Relaxed crystal structures

SrGa2O4 (P6322), relaxed in HSE06:
{"group": "P6_322", "cell": {"a": 5.25, "c": 8.861}, "sites": [["Sr", "2b", 0, 0, 0.25], ["Ga", "4f", "1/3", "2/3", 0.0468], ["O", "2c", "1/3", "2/3", 0.25], ["O", "6g", 0.3202, 0, 0]]}

SrZnGeO4 (I-4), relaxed in HSE06:
{"group": "I-4", "cell": {"a": 5.453, "c": 6.867}, "sites": [["Ge", "2a", 0, 0, 0], ["Sr", "2b", 0, 0, 0.5], ["Zn", "2c", 0, 0.5, 0.25], ["O", "8g", 0.1622, 0.2136, 0.1419]]}

SrCdGeO4 (I-4), relaxed in HSE06:
{"group": "I-4", "cell": {"a": 5.759, "c": 6.581}, "sites": [["Ge", "2a", 0, 0, 0], ["Sr", "2b", 0, 0, 0.5], ["Cd", "2c", 0, 0.5, 0.25], ["O", "8g", 0.1691, 0.1864, 0.1519]]}

SrGa2O4 (I-4), relaxed in HSE06:
{"group": "I-4", "cell": {"a": 5.401, "c": 7.369}, "sites": [["Ga", "2a", 0, 0, 0], ["Sr", "2b", 0, 0, 0.5], ["Ga", "2c", 0, 0.5, 0.25], ["O", "8g", 0.1564, 0.2462, 0.1307]]}

SrGa2O4 (Fd-3m), relaxed in HSE06:
{"group": "Fd-3m", "origin": 2, "cell": {"a": 8.881}, "sites": [["Sr", "8a", 0.125, 0.125, 0.125], ["Ga", "16d", 0.5, 0.5, 0.5], ["O", "32e", 0.2721, 0.2721, 0.2721]]}

SrInGaO4 (I-4), relaxed in HSE06:
{"group": "I-4", "cell": {"a": 5.612, "c": 7.159}, "sites": [["Ga", "2a", 0, 0, 0], ["Sr", "2b", 0, 0, 0.5], ["In", "2c", 0, 0.5, 0.25], ["O", "8g", 0.1775, 0.2229, 0.1309]]}
